Relaxed structures from a DFT study of an O dangling bond (backed by two Hf) near the interface of amorphous HfO2 on monolayer WSe2

They can include metastable forms and reference structures, such as a clean host or a free molecule. Learned potentials proposed many of the starting structures, and made any amorphous part.

A reaction's end (H10Hf50O104Se32W16), relaxed in r2SCAN+rVV10:
212
Lattice="13.1978 0 0 0 11.4296 0 0 0 20.1295" pbc="T T T"
Se 8.666 0.619 1.528
Se 6.983 3.468 1.519
Se 10.331 3.463 1.529
Se 5.294 6.338 1.543
Se 11.97 6.322 1.544
Se 8.651 6.357 1.506
Se 7.008 9.227 1.542
Se 10.323 9.206 1.538
Se 2.027 0.608 1.609
Se 5.321 0.643 1.59
Se 11.966 0.623 1.571
Se 3.658 3.446 1.591
Se 0.398 3.467 1.566
Se 2.03 6.344 1.585
Se 0.404 9.197 1.569
Se 3.656 9.238 1.601
W 8.662 2.53 3.181
W 11.944 2.524 3.236
W 5.345 2.551 3.236
W 0.381 5.373 3.233
W 3.667 5.369 3.225
W 6.997 5.388 3.162
W 10.302 5.379 3.18
W 11.953 8.225 3.211
W 5.337 8.267 3.192
W 8.655 8.254 3.182
W 7.016 11.122 3.213
W 10.304 11.106 3.217
W 2.021 2.512 3.265
W 2.039 8.248 3.255
W 0.387 11.087 3.267
W 3.687 11.11 3.28
Se 7.038 3.506 4.838
Se 5.348 6.342 4.816
Se 8.642 6.336 4.825
Se 2.029 0.612 4.948
Se 8.66 0.643 4.878
Se 11.928 0.625 4.915
Se 5.385 0.655 4.917
Se 0.369 3.486 4.918
Se 3.674 3.478 4.906
Se 10.279 3.495 4.869
Se 2.02 6.328 4.893
Se 11.921 6.326 4.888
Se 0.377 9.173 4.921
Se 3.711 9.183 4.918
Se 7.006 9.199 4.859
Se 10.297 9.18 4.855
H 5.771 6.703 7.056
H 2.777 5.687 7.226
O 5.458 3.449 7.261
H 8.479 6.933 7.367
H 9.752 9.724 7.417
H 0.349 0.363 7.545
O 3.516 6.094 7.698
O 0.102 10.867 7.717
O 0.943 2.093 7.773
O 10.982 2.491 7.85
O 6.097 6.337 7.892
H 10.097 10.198 7.899
O 8.393 7.653 8.006
Hf 5.968 1.739 8.097
O 2.821 9.4 8.183
O 4.025 0.979 8.267
O 7.973 1.366 8.462
O 13.1 5.049 8.493
O 1.051 7.68 8.549
Hf 12.693 3.171 8.635
Hf 4.99 4.719 8.722
O 11.959 8.641 8.925
O 6.028 11.155 8.946
O 10.687 6.403 9.03
Hf 2.4 1.904 9.082
O 3.169 3.812 9.136
Hf 2.997 7.537 9.12
Hf 0.66 9.663 9.115
Hf 10.018 8.277 9.29
O 5.005 8.543 9.335
Hf 4.073 10.495 9.28
Hf 9.937 2.043 9.399
Hf 6.831 7.486 9.478
O 8.77 3.768 9.608
Hf 12.743 6.702 9.569
O 5.803 2.91 9.707
O 8.114 9.213 9.825
O 9.877 11.266 9.78
O 2.097 11.41 9.789
Hf 7.806 11.242 9.886
O 0.848 2.94 10.244
O 6.491 5.485 10.176
O 4.075 6.054 10.218
O 11.781 1.355 10.303
O 11.294 3.655 10.342
Hf 9.918 5.207 10.602
O 1.636 6.256 10.612
O 2.264 9.049 10.62
O 8.789 7.044 10.729
O 13.071 10.585 10.932
Hf 7.292 3.35 11.021
Hf 2.361 4.379 11.002
O 8.357 1.477 11.1
O 3.176 2.11 11.118
O 13.125 8.036 11.204
O 10.489 8.991 11.209
O 11.573 6.083 11.404
O 4.27 10.779 11.352
Hf 11.183 11.114 11.379
O 6.386 7.854 11.575
O 7.06 10.508 11.684
Hf 12.645 2.664 11.826
Hf 1.714 11.016 11.829
Hf 5.225 6.079 11.898
O 8.858 4.35 12.124
Hf 1.719 7.755 12.138
Hf 8.448 8.754 12.062
O 6.277 1.936 12.313
Hf 4.382 1.303 12.431
O 0.88 4.256 12.393
O 3.76 4.685 12.391
O 6.338 4.467 12.521
O 3.819 7.814 12.455
Hf 5.271 9.378 12.597
O 0.764 1.257 12.663
Hf 11.693 7.671 12.661
O 11.263 1.252 12.765
O 9.367 10.681 12.878
Hf 7.634 0.539 13.123
O 1.367 9.517 13.165
O 2.951 0.176 13.37
O 11.786 3.726 13.36
O 9.734 8.059 13.5
O 0.437 7.125 13.622
O 5.602 11.305 13.615
O 7.139 8.94 13.699
O 11.897 9.557 13.656
O 8.556 2.259 13.806
Hf 7.846 4.233 13.935
O 3.683 2.489 13.994
Hf 0.041 5.067 14.146
O 7.979 6.235 14.095
O 5.219 6.315 14.065
O 11.442 6.211 14.16
Hf 10.531 2.417 14.264
Hf 4.267 4.37 14.438
Hf 1.871 1.54 14.473
O 2.66 5.61 14.594
O 4.786 9.01 14.621
O 0.693 3.143 14.848
Hf 10.215 10.053 14.786
O 6.229 3.885 15.073
O 9.605 4.272 15.146
Hf 6.632 7.541 15.084
Hf 0.329 9.412 15.053
O 7.707 11.346 15.106
Hf 9.749 6.503 15.16
O 10.21 0.669 15.312
Hf 3.486 7.302 15.264
O 1.212 11.249 15.449
Hf 5.628 10.738 15.553
O 2.047 8.606 15.787
O 10.155 8.362 15.935
O 11.922 10.321 16.026
O 11.507 2.607 16.11
O 13.149 5.2 16.169
O 7.943 6.845 16.439
O 5.185 7.113 16.409
O 2.287 2.086 16.487
O 4.216 3.993 16.536
O 6.068 1.142 16.626
O 6.677 9.345 16.58
O 12.875 8.026 16.839
O 4.01 11.074 16.804
Hf 8.31 0.784 16.926
O 8.129 2.867 16.868
Hf 0.242 3.228 16.908
Hf 11.4 0.585 17.146
Hf 6.194 3.397 17.067
O 10.202 5.849 17.102
O 2.942 6.592 17.084
O 9.61 10.607 17.167
Hf 10.093 3.733 17.267
Hf 1.946 0.152 17.412
O 0.085 1.196 17.608
Hf 1.677 8.017 17.841
Hf 10.812 8.913 17.791
Hf 12.369 6.131 17.919
O 9.965 1.694 17.999
O 6.447 5.139 18.045
Hf 3.213 3.12 18.095
O 11.898 4.106 18.179
Hf 4.735 6.482 18.23
Hf 8.168 6.433 18.321
O 1.385 9.961 18.328
Hf 5.085 0.503 18.411
O 1.419 3.777 18.381
O 7.309 0.059 18.526
Hf 7.092 9.433 18.534
O 8.872 8.37 18.595
O 5.232 2.578 18.657
O 11.74 10.552 18.707
O 3.119 1.129 18.791
O 9 4.571 18.927
O 0.802 6.625 18.892
O 11.275 7.423 18.948
O 6.459 7.501 18.9
O 3.604 8.094 18.927
H 12.684 10.429 18.926
O 3.626 4.976 19.146
H 4.112 8.926 19.144
O 5.267 10.09 19.149
H 2.704 5.293 19.237
H 8.465 3.98 19.474

A reaction's end (H10Hf50O104Se32W16), relaxed in r2SCAN+rVV10:
212
Lattice="13.1978 0 0 0 11.4296 0 0 0 20.1295" pbc="T T T"
Se 8.671 0.657 1.533
Se 6.983 3.508 1.519
Se 10.338 3.506 1.534
Se 5.294 6.373 1.544
Se 8.657 6.397 1.515
Se 7.015 9.261 1.547
Se 2.026 0.646 1.614
Se 5.324 0.678 1.59
Se 11.967 0.66 1.58
Se 0.399 3.507 1.575
Se 3.658 3.481 1.596
Se 2.029 6.381 1.589
Se 11.971 6.366 1.558
Se 0.4 9.234 1.581
Se 10.325 9.245 1.552
Se 3.654 9.275 1.601
W 5.348 2.587 3.237
W 8.664 2.574 3.179
W 11.946 2.563 3.244
W 0.383 5.413 3.243
W 3.668 5.406 3.228
W 6.998 5.427 3.164
W 10.306 5.418 3.191
W 5.336 8.303 3.19
W 8.661 8.294 3.197
W 11.95 8.268 3.23
W 10.307 11.143 3.228
W 7.017 11.16 3.214
W 2.023 2.549 3.272
W 2.04 8.286 3.26
W 0.389 11.125 3.276
W 3.689 11.147 3.28
Se 7.039 3.545 4.84
Se 5.349 6.381 4.817
Se 8.642 6.372 4.833
Se 5.387 0.691 4.919
Se 8.658 0.695 4.872
Se 11.93 0.664 4.924
Se 0.372 3.524 4.926
Se 3.679 3.515 4.908
Se 10.279 3.532 4.875
Se 2.025 6.367 4.899
Se 11.922 6.364 4.901
Se 0.382 9.212 4.931
Se 3.714 9.221 4.919
Se 6.998 9.235 4.857
Se 10.298 9.227 4.889
Se 2.034 0.649 4.953
H 5.783 6.693 7.056
H 2.789 5.684 7.217
O 5.46 3.441 7.262
H 8.489 6.983 7.343
H 8.427 10.016 7.409
H 8.79 10.672 7.413
H 0.371 0.359 7.537
O 3.522 6.089 7.7
O 0.132 10.86 7.705
O 0.947 2.087 7.769
O 10.984 2.492 7.839
O 6.111 6.327 7.891
O 8.403 7.681 8.006
Hf 5.968 1.734 8.101
O 2.833 9.386 8.184
O 4.029 0.969 8.273
O 7.971 1.381 8.47
O 13.108 5.043 8.491
O 1.048 7.677 8.547
Hf 12.696 3.167 8.628
Hf 4.993 4.712 8.722
O 11.941 8.643 8.911
O 6.037 11.138 8.928
O 10.691 6.388 9.04
Hf 2.4 1.893 9.082
O 3.17 3.801 9.133
Hf 2.996 7.528 9.123
Hf 0.655 9.658 9.112
Hf 10.018 8.251 9.315
O 5.012 8.528 9.345
Hf 4.08 10.485 9.277
Hf 9.938 2.026 9.382
Hf 6.832 7.47 9.487
O 8.78 3.754 9.612
Hf 12.747 6.694 9.565
O 5.802 2.907 9.71
O 9.884 11.221 9.743
O 2.099 11.398 9.789
O 8.116 9.179 9.862
Hf 7.82 11.215 9.865
O 0.848 2.925 10.239
O 6.493 5.475 10.176
O 4.076 6.041 10.219
O 11.77 1.338 10.292
O 11.306 3.64 10.336
Hf 9.929 5.185 10.614
O 1.636 6.245 10.608
O 2.26 9.039 10.618
O 8.799 7.017 10.739
O 13.066 10.576 10.928
Hf 7.302 3.326 11.018
Hf 2.363 4.367 11
O 8.371 1.446 11.092
O 3.178 2.103 11.117
O 13.123 8.028 11.198
O 10.495 8.971 11.22
O 4.273 10.768 11.348
O 11.585 6.066 11.407
Hf 11.174 11.1 11.362
O 6.388 7.834 11.584
O 7.061 10.497 11.674
Hf 12.644 2.647 11.82
Hf 1.712 11.002 11.828
Hf 5.227 6.061 11.9
O 8.864 4.328 12.128
Hf 1.718 7.744 12.136
Hf 8.446 8.739 12.07
O 6.282 1.915 12.3
Hf 4.383 1.291 12.428
O 0.881 4.239 12.389
O 3.76 4.671 12.392
O 6.343 4.447 12.514
O 3.817 7.802 12.452
Hf 5.27 9.366 12.592
O 0.763 1.243 12.661
Hf 11.695 7.657 12.663
O 11.259 1.237 12.754
O 9.368 10.662 12.876
Hf 7.635 0.52 13.114
O 1.365 9.503 13.164
O 2.951 0.163 13.365
O 11.786 3.711 13.353
O 9.736 8.044 13.508
O 0.438 7.106 13.615
O 5.602 11.292 13.611
O 7.139 8.934 13.701
O 11.901 9.536 13.666
O 8.553 2.244 13.802
Hf 7.844 4.218 13.935
O 3.685 2.474 13.994
Hf 0.04 5.051 14.14
O 7.976 6.222 14.093
O 5.218 6.3 14.064
O 11.442 6.195 14.16
Hf 10.529 2.402 14.257
Hf 4.261 4.358 14.44
Hf 1.871 1.528 14.471
O 2.658 5.599 14.594
O 4.787 8.997 14.618
O 0.692 3.129 14.845
Hf 10.218 10.037 14.787
O 6.225 3.873 15.071
O 9.604 4.259 15.143
Hf 6.631 7.53 15.082
Hf 0.329 9.401 15.059
O 7.704 11.337 15.103
Hf 9.748 6.492 15.158
O 10.214 0.655 15.306
Hf 3.485 7.291 15.263
O 1.211 11.239 15.448
Hf 5.627 10.728 15.55
O 2.052 8.599 15.786
O 10.157 8.349 15.939
O 11.922 10.308 16.034
O 11.505 2.596 16.105
O 13.15 5.188 16.163
O 7.943 6.839 16.437
O 5.185 7.103 16.408
O 2.286 2.077 16.485
O 4.214 3.985 16.537
O 6.066 1.134 16.624
O 6.674 9.338 16.581
O 12.884 8.015 16.831
O 4.009 11.065 16.802
Hf 8.306 0.777 16.922
O 8.126 2.86 16.864
Hf 0.24 3.217 16.905
Hf 11.397 0.578 17.144
Hf 6.191 3.39 17.067
O 10.2 5.838 17.099
O 2.943 6.584 17.084
O 9.605 10.599 17.163
Hf 10.092 3.724 17.263
Hf 1.944 0.143 17.412
O 0.083 1.186 17.606
Hf 1.677 8.008 17.84
Hf 10.806 8.908 17.794
Hf 12.37 6.123 17.91
O 9.961 1.685 17.994
O 6.446 5.133 18.043
Hf 3.21 3.112 18.094
O 11.897 4.098 18.174
Hf 4.735 6.476 18.231
Hf 8.167 6.427 18.32
O 1.384 9.952 18.326
Hf 5.084 0.496 18.409
O 1.416 3.768 18.38
O 7.308 0.053 18.524
Hf 7.09 9.428 18.535
O 8.871 8.365 18.597
O 5.23 2.571 18.656
O 11.731 10.549 18.712
O 3.117 1.121 18.791
O 8.999 4.566 18.925
O 0.8 6.614 18.888
O 11.276 7.415 18.942
O 6.46 7.496 18.901
O 3.604 8.086 18.93
H 12.673 10.428 18.936
O 3.624 4.97 19.145
H 4.111 8.918 19.147
H 2.702 5.287 19.236
O 5.266 10.085 19.151
H 8.465 3.977 19.476

A reaction's end (H10Hf50O104Se32W16), relaxed in r2SCAN+rVV10:
212
Lattice="13.1978 0 0 0 11.4296 0 0 0 20.1295" pbc="T T T"
Se 8.722 0.706 1.511
Se 7.025 3.545 1.516
Se 10.382 3.542 1.528
Se 5.335 6.411 1.539
Se 8.702 6.422 1.495
Se 7.061 9.299 1.522
Se 10.38 9.286 1.528
Se 2.066 0.69 1.605
Se 5.362 0.722 1.57
Se 12.014 0.703 1.568
Se 0.442 3.547 1.57
Se 3.701 3.521 1.595
Se 2.073 6.415 1.583
Se 12.018 6.402 1.551
Se 0.443 9.274 1.567
Se 3.695 9.313 1.588
W 5.39 2.624 3.231
W 8.708 2.611 3.175
W 11.99 2.602 3.237
W 3.713 5.447 3.226
W 0.427 5.451 3.239
W 7.042 5.468 3.155
W 10.349 5.455 3.18
W 2.08 8.323 3.245
W 5.382 8.347 3.178
W 8.72 8.328 3.161
W 11.993 8.308 3.218
W 7.066 11.209 3.182
W 10.35 11.182 3.209
W 2.065 2.59 3.267
W 0.432 11.164 3.265
W 3.731 11.189 3.263
Se 7.079 3.586 4.834
Se 5.397 6.431 4.814
Se 8.688 6.418 4.817
Se 7.079 9.287 4.802
Se 2.078 0.686 4.943
Se 5.433 0.722 4.902
Se 8.702 0.722 4.862
Se 11.971 0.699 4.911
Se 0.415 3.562 4.923
Se 3.723 3.554 4.904
Se 10.323 3.572 4.869
Se 2.069 6.41 4.894
Se 11.964 6.406 4.891
Se 0.425 9.25 4.918
Se 3.747 9.265 4.895
Se 10.336 9.269 4.871
H 5.968 9.085 7
H 5.833 6.664 7.067
H 2.82 5.719 7.2
O 5.471 3.414 7.268
H 8.49 7.023 7.331
H 5.313 8.839 7.261
H 0.378 0.338 7.537
O 3.54 6.093 7.726
O 0.151 10.837 7.709
O 0.94 2.072 7.768
O 10.983 2.489 7.83
O 6.126 6.305 7.918
O 8.398 7.713 8.003
Hf 5.959 1.703 8.108
O 2.874 9.338 8.202
O 4.024 0.942 8.281
O 7.966 1.328 8.462
O 13.108 5.038 8.496
Hf 12.695 3.162 8.627
O 1.047 7.669 8.57
Hf 4.998 4.686 8.728
O 11.939 8.635 8.926
O 10.686 6.382 9.039
O 6.022 11.115 8.971
Hf 2.392 1.874 9.082
O 3.171 3.769 9.12
Hf 0.646 9.642 9.132
Hf 2.99 7.494 9.178
Hf 10.011 8.248 9.32
Hf 4.067 10.461 9.315
Hf 9.931 1.998 9.358
Hf 6.842 7.455 9.514
O 4.978 8.477 9.508
O 8.774 3.724 9.611
Hf 12.739 6.683 9.576
O 5.811 2.886 9.715
O 9.872 11.188 9.723
O 2.096 11.379 9.8
O 8.107 9.175 9.869
Hf 7.809 11.205 9.893
O 0.846 2.909 10.237
O 6.484 5.466 10.193
O 4.043 5.946 10.248
O 11.75 1.321 10.285
O 11.308 3.631 10.331
Hf 9.926 5.166 10.606
O 1.631 6.24 10.623
O 2.239 9.036 10.64
O 8.788 7.005 10.724
O 13.054 10.568 10.942
Hf 7.306 3.302 11.03
Hf 2.382 4.353 10.999
O 8.38 1.427 11.1
O 3.178 2.093 11.123
O 13.114 8.014 11.213
O 10.484 8.957 11.231
O 11.57 6.056 11.411
O 4.254 10.756 11.38
Hf 11.16 11.09 11.359
O 6.417 7.797 11.633
O 7.05 10.474 11.695
Hf 12.644 2.638 11.817
Hf 1.706 10.988 11.844
Hf 5.223 6.036 11.912
O 8.861 4.321 12.127
Hf 8.44 8.722 12.087
Hf 1.708 7.734 12.157
O 6.28 1.888 12.298
Hf 4.376 1.279 12.443
O 0.883 4.233 12.384
O 3.758 4.641 12.418
O 3.814 7.775 12.446
O 6.341 4.422 12.523
Hf 5.27 9.344 12.594
O 0.758 1.236 12.668
Hf 11.688 7.643 12.674
O 11.254 1.227 12.75
O 9.362 10.649 12.884
Hf 7.63 0.501 13.132
O 1.359 9.493 13.181
O 2.94 0.154 13.38
O 11.789 3.696 13.354
O 9.731 8.025 13.516
O 0.43 7.097 13.632
O 5.595 11.279 13.623
O 7.145 8.935 13.728
O 11.895 9.517 13.683
O 8.549 2.232 13.802
Hf 7.841 4.205 13.942
O 3.684 2.455 14.014
Hf 0.042 5.037 14.143
O 7.971 6.207 14.1
O 5.213 6.281 14.076
O 11.438 6.177 14.165
Hf 10.528 2.39 14.257
Hf 1.864 1.516 14.482
Hf 4.254 4.343 14.456
O 2.649 5.588 14.605
O 4.781 8.979 14.617
Hf 10.212 10.026 14.799
O 0.692 3.123 14.851
O 6.223 3.86 15.08
O 9.602 4.245 15.146
Hf 6.629 7.517 15.088
Hf 0.322 9.385 15.075
O 7.702 11.331 15.115
Hf 9.745 6.477 15.164
O 10.22 0.644 15.305
Hf 3.482 7.277 15.274
O 1.203 11.229 15.46
Hf 5.621 10.713 15.558
O 2.053 8.589 15.796
O 10.159 8.334 15.946
O 11.917 10.294 16.048
O 11.504 2.587 16.108
O 13.149 5.178 16.168
O 7.943 6.829 16.443
O 5.184 7.097 16.418
O 2.28 2.07 16.495
O 4.212 3.976 16.549
O 6.063 1.122 16.633
O 6.671 9.328 16.59
O 12.886 8.005 16.837
O 4.004 11.055 16.808
Hf 8.302 0.768 16.934
O 8.124 2.851 16.872
Hf 0.24 3.209 16.912
Hf 11.397 0.571 17.147
Hf 6.191 3.384 17.077
O 10.2 5.826 17.104
O 2.944 6.573 17.095
O 9.601 10.589 17.161
Hf 10.091 3.713 17.266
Hf 1.943 0.134 17.419
O 0.081 1.179 17.615
Hf 1.679 8 17.85
Hf 10.808 8.9 17.798
Hf 12.371 6.112 17.914
O 9.96 1.675 17.999
Hf 3.208 3.105 18.104
O 6.447 5.127 18.051
O 11.896 4.088 18.179
Hf 4.739 6.47 18.24
Hf 8.172 6.42 18.326
O 1.382 9.944 18.334
Hf 5.084 0.49 18.415
O 1.415 3.763 18.386
O 7.31 0.048 18.537
Hf 7.093 9.421 18.543
O 8.875 8.359 18.599
O 5.23 2.566 18.664
O 11.726 10.545 18.719
O 3.118 1.113 18.796
O 8.999 4.555 18.928
O 0.8 6.606 18.895
O 11.274 7.403 18.943
O 6.465 7.49 18.906
O 3.606 8.081 18.936
H 12.668 10.427 18.945
H 4.114 8.915 19.147
O 3.623 4.967 19.15
H 2.7 5.285 19.234
O 5.266 10.078 19.152
H 8.462 3.969 19.478

A reaction's end (H10Hf50O104Se32W16), relaxed in r2SCAN+rVV10:
212
Lattice="13.1978 0 0 0 11.4296 0 0 0 20.1295" pbc="T T T"
Se 8.655 0.637 1.527
Se 6.971 3.487 1.512
Se 10.317 3.481 1.533
Se 5.278 6.351 1.535
Se 8.64 6.372 1.508
Se 6.999 9.239 1.537
Se 10.306 9.226 1.544
Se 2.003 0.627 1.601
Se 11.945 0.641 1.574
Se 5.307 0.659 1.575
Se 0.376 3.482 1.567
Se 3.638 3.46 1.586
Se 2.008 6.347 1.574
Se 11.949 6.342 1.552
Se 0.369 9.213 1.563
Se 3.632 9.251 1.585
W 8.645 2.548 3.179
W 11.926 2.54 3.24
W 5.33 2.567 3.223
W 0.363 5.388 3.235
W 3.65 5.384 3.218
W 6.98 5.406 3.158
W 10.285 5.394 3.187
W 11.926 8.247 3.222
W 2.006 8.255 3.232
W 5.318 8.28 3.178
W 8.646 8.271 3.186
W 6.999 11.139 3.202
W 10.286 11.121 3.223
W 2.003 2.527 3.263
W 0.368 11.103 3.264
W 3.666 11.128 3.262
Se 7.017 3.523 4.832
Se 5.329 6.361 4.811
Se 8.622 6.353 4.828
Se 6.991 9.213 4.841
Se 2.016 0.626 4.941
Se 11.913 0.64 4.917
Se 5.365 0.674 4.899
Se 8.636 0.661 4.875
Se 0.354 3.501 4.92
Se 3.662 3.493 4.9
Se 10.26 3.508 4.873
Se 2.005 6.345 4.887
Se 11.903 6.342 4.893
Se 0.362 9.188 4.917
Se 3.666 9.188 4.876
Se 10.274 9.207 4.886
H 4.823 9.808 6.988
H 5.799 6.726 7.058
H 2.811 5.72 7.216
O 5.479 3.451 7.275
H 8.501 7.052 7.327
H 5.486 10.032 7.258
H 0.391 0.371 7.534
O 3.54 6.116 7.713
O 0.156 10.871 7.702
O 0.971 2.1 7.769
O 11.014 2.511 7.833
O 6.127 6.361 7.893
O 8.417 7.741 8.001
Hf 5.99 1.754 8.136
O 2.825 9.383 8.208
O 4.05 0.974 8.263
O 7.998 1.367 8.474
O 13.126 5.061 8.495
Hf 12.723 3.184 8.629
O 1.057 7.681 8.56
Hf 5.014 4.735 8.723
O 11.958 8.658 8.922
O 10.702 6.407 9.042
Hf 2.425 1.905 9.08
O 3.195 3.808 9.129
Hf 0.675 9.669 9.112
O 6.045 11.216 9.065
Hf 2.998 7.529 9.156
Hf 10.031 8.276 9.32
Hf 4.088 10.493 9.287
Hf 9.967 2.031 9.367
O 5.012 8.531 9.404
Hf 6.855 7.495 9.497
O 8.798 3.753 9.614
Hf 12.755 6.707 9.575
O 5.83 2.94 9.726
O 9.914 11.226 9.729
O 2.125 11.408 9.792
O 8.131 9.213 9.864
Hf 7.85 11.247 9.917
O 0.874 2.938 10.24
O 6.507 5.512 10.176
O 4.074 6.015 10.238
O 11.793 1.35 10.288
O 11.326 3.654 10.333
Hf 9.944 5.195 10.609
O 1.651 6.261 10.617
O 2.262 9.051 10.639
O 8.81 7.038 10.731
O 13.088 10.587 10.932
Hf 7.336 3.325 11.036
Hf 2.395 4.38 11
O 8.418 1.461 11.117
O 3.207 2.114 11.117
O 13.133 8.032 11.215
O 10.508 8.985 11.23
O 11.59 6.075 11.414
O 4.27 10.77 11.366
Hf 11.199 11.112 11.358
O 6.413 7.844 11.604
O 7.08 10.5 11.709
Hf 12.67 2.66 11.82
Hf 1.739 11.003 11.835
Hf 5.247 6.067 11.906
O 8.886 4.344 12.133
Hf 8.46 8.749 12.085
Hf 1.728 7.752 12.154
O 6.305 1.91 12.299
Hf 4.4 1.298 12.436
O 0.904 4.257 12.39
O 3.784 4.671 12.405
O 6.369 4.453 12.513
O 3.833 7.804 12.454
Hf 5.285 9.373 12.601
O 0.785 1.254 12.661
Hf 11.707 7.663 12.674
O 11.28 1.247 12.751
O 9.383 10.671 12.89
Hf 7.652 0.523 13.145
O 1.382 9.513 13.177
O 2.967 0.172 13.376
O 11.809 3.716 13.357
O 9.751 8.051 13.517
O 0.448 7.123 13.636
O 5.614 11.301 13.627
O 7.157 8.943 13.723
O 11.916 9.541 13.676
O 8.569 2.255 13.81
Hf 7.859 4.228 13.944
O 3.701 2.479 14.003
Hf 0.061 5.058 14.146
O 7.992 6.229 14.101
O 5.233 6.302 14.071
O 11.456 6.198 14.168
Hf 10.549 2.407 14.257
Hf 4.27 4.365 14.449
Hf 1.884 1.532 14.477
O 2.664 5.609 14.594
O 4.798 9.002 14.623
O 0.71 3.138 14.85
Hf 10.235 10.041 14.794
O 6.237 3.877 15.074
O 9.62 4.264 15.15
Hf 6.644 7.534 15.091
Hf 0.342 9.4 15.069
O 7.716 11.346 15.124
Hf 9.764 6.496 15.166
O 10.238 0.657 15.303
Hf 3.498 7.297 15.269
O 1.22 11.245 15.455
Hf 5.635 10.731 15.562
O 2.071 8.608 15.795
O 10.169 8.352 15.949
O 11.935 10.306 16.047
O 11.519 2.601 16.108
O 13.165 5.192 16.17
O 7.955 6.838 16.445
O 5.195 7.108 16.414
O 2.297 2.081 16.493
O 4.224 3.992 16.546
O 6.074 1.137 16.638
O 6.683 9.339 16.591
O 12.902 8.014 16.833
O 4.017 11.069 16.811
Hf 8.315 0.78 16.943
O 8.136 2.864 16.873
Hf 0.253 3.222 16.91
Hf 11.41 0.582 17.146
Hf 6.2 3.39 17.072
O 10.215 5.843 17.107
O 2.952 6.583 17.086
O 9.617 10.607 17.168
Hf 10.104 3.728 17.266
Hf 1.953 0.146 17.418
O 0.094 1.19 17.613
Hf 1.689 8.01 17.845
Hf 10.814 8.914 17.802
Hf 12.381 6.127 17.914
O 9.974 1.69 17.999
O 6.457 5.133 18.049
Hf 3.219 3.114 18.103
O 11.909 4.101 18.178
Hf 4.744 6.473 18.234
Hf 8.176 6.428 18.328
O 1.395 9.953 18.332
Hf 5.09 0.499 18.421
O 1.425 3.769 18.389
O 7.317 0.053 18.54
Hf 7.094 9.426 18.546
O 8.879 8.368 18.603
O 5.238 2.576 18.664
O 11.74 10.556 18.719
O 3.125 1.123 18.799
O 9.011 4.567 18.928
O 0.811 6.616 18.893
O 11.29 7.422 18.947
O 6.468 7.493 18.907
O 3.616 8.084 18.93
H 12.682 10.434 18.943
O 3.629 4.973 19.15
H 4.122 8.917 19.145
H 2.707 5.289 19.236
O 5.269 10.083 19.153
H 8.475 3.975 19.474
